Relaxed surfaces of La2Pb4O7 (P-1)

Miller indices refer to the conventional cell with roughly a = 8.1 Å, b = 8.1 Å, c = 8.4 Å, alpha = 103.9°, beta = 103.9°, gamma = 90.0°. A slab's termination, or an adsorbate's site, needn't be the most stable one. Unless it was free, the lattice is the bulk crystal's, which may come from another functional.

A (001) slab (8 La, 28 O and 16 Pb atoms), relaxed in r2SCAN:
52
Lattice="7.9782 0 0 -0.0008 8.0523 0 0 0 29.4526" pbc="T T F"
Pb 1.985 7.952 7.819
Pb 5.94 7.957 7.816
Pb 1.858 3.925 8.138
Pb 6.069 3.923 8.137
O 3.963 7.953 8.751
O 1.753 1.669 9.144
O 6.177 1.668 9.149
O 1.751 6.174 9.134
O 6.175 6.175 9.124
O 3.964 3.921 9.238
O 7.953 3.921 9.384
La 3.961 1.795 10.383
La 3.964 6.052 10.376
La 7.958 2.021 10.836
La 7.948 5.828 10.826
O 3.948 7.949 11.834
O 5.741 5.697 12.043
O 7.969 7.948 11.981
O 5.748 2.127 12.083
O 2.189 2.156 12.082
O 2.186 5.694 12.077
O 7.946 3.929 12.45
Pb 2.074 7.937 13.084
Pb 5.846 7.959 13.079
Pb 1.939 3.926 13.393
Pb 5.965 3.928 13.376
Pb 3.929 1.811 16.076
Pb 7.956 1.813 16.06
Pb 4.048 5.832 16.374
Pb 7.82 5.854 16.368
O 1.949 1.81 17.003
O 4.154 0.042 17.409
O 7.709 0.045 17.376
O 4.147 3.612 17.369
O 7.706 3.583 17.371
O 1.924 5.843 17.471
O 5.945 5.842 17.618
La 1.937 3.718 18.616
La 1.946 7.963 18.626
La 5.933 3.944 19.07
La 5.93 7.739 19.077
O 1.942 1.817 20.069
O 5.931 1.817 20.215
O 0.163 4.069 20.308
O 3.718 4.071 20.304
O 0.164 7.617 20.319
O 3.719 7.616 20.328
O 5.931 5.838 20.702
Pb 0.058 1.814 21.315
Pb 3.826 1.816 21.315
Pb 3.954 5.835 21.637
Pb 7.909 5.839 21.634
